Relaxed surfaces of CdI2Cl2OH4 (C2/m)

Miller indices refer to the conventional cell with roughly a = 7.5 Å, b = 4.3 Å, c = 26.2 Å, beta = 90.9°. A slab's termination, or an adsorbate's site, needn't be the most stable one. Unless it was free, the lattice is the bulk crystal's, which may come from another functional.

A (001) slab (2 Cd, 4 Cl, 8 H, 4 I and 2 O atoms), relaxed in r2SCAN+rVV10:
20
Lattice="4.3424 0 0 2.1494 3.7731 0 0 0 37.6692" pbc="T T F"
I 2.162 1.257 7.19
Cd 0 0 8.866
I 4.329 2.516 10.535
O 0.011 0.006 13.172
H 0.817 0.475 13.598
H 3.544 0.473 13.598
H 2.165 2.845 13.598
Cl 2.183 1.269 14.554
H 3.194 1.857 17.041
Cl 4.25 2.47 17.441
Cl 2.137 1.242 20.229
H 3.193 1.856 20.628
Cl 4.204 2.444 23.115
H 4.223 0.867 24.071
H 2.844 3.24 24.071
H 5.571 3.238 24.071
O 6.377 3.706 24.498
I 2.058 1.196 27.134
Cd 6.387 3.712 28.803
I 4.225 2.456 30.479

A (001) slab (2 Cd, 4 Cl, 8 H, 4 I and 2 O atoms), relaxed in r2SCAN+rVV10:
20
Lattice="4.3424 0 0 2.1494 3.7731 0 0 0 38.2992" pbc="T T F"
Cl 2.168 1.26 7.107
H 3.201 1.861 7.578
Cl 4.209 2.446 10.06
H 4.227 0.87 11.017
H 2.849 3.243 11.017
H 5.576 3.241 11.018
O 6.382 3.709 11.444
I 2.065 1.2 14.089
Cd 6.394 3.716 15.759
I 4.232 2.459 17.436
I 2.051 1.192 20.863
Cd 6.38 3.708 22.54
I 4.218 2.451 24.21
O 6.393 3.716 26.855
H 0.707 0.411 27.282
H 3.434 0.409 27.282
H 2.055 2.782 27.282
Cl 2.074 1.205 28.239
H 3.081 1.791 30.721
Cl 4.114 2.391 31.192

A (001) slab (4 Cd, 8 Cl, 16 H, 8 I and 4 O atoms), relaxed in r2SCAN+rVV10 with the first 20 atoms held:
40
Lattice="4.3424 0 0 2.1494 3.7731 0 0 0 65.0065" pbc="T T F"
I 2.058 1.196 20.859
Cd 6.387 3.712 22.535
I 4.225 2.455 24.204
O 6.398 3.719 26.84
H 0.712 0.414 27.267
H 3.439 0.412 27.266
H 2.06 2.784 27.266
Cl 2.079 1.208 28.223
H 3.09 1.796 30.709
Cl 4.146 2.41 31.109
Cl 2.033 1.181 33.897
H 3.089 1.795 34.297
Cl 4.1 2.383 36.784
H 4.118 0.807 37.74
H 2.739 3.179 37.74
H 5.466 3.177 37.74
O 6.272 3.646 38.166
I 1.954 1.135 40.803
Cd 6.283 3.652 42.472
I 4.121 2.395 44.148
Cl 2.168 1.26 7.107
H 3.201 1.861 7.578
Cl 4.209 2.446 10.06
H 4.227 0.87 11.017
H 2.849 3.243 11.017
H 5.576 3.241 11.018
O 6.382 3.709 11.444
I 2.065 1.2 14.089
Cd 6.394 3.716 15.759
I 4.232 2.459 17.436
I 1.947 1.131 47.57
Cd 6.276 3.648 49.248
I 4.113 2.391 50.917
O 6.288 3.655 53.563
H 3.33 0.348 53.989
H 0.603 0.35 53.989
H 1.951 2.721 53.989
Cl 1.969 1.144 54.946
H 2.977 1.73 57.428
Cl 4.01 2.331 57.9
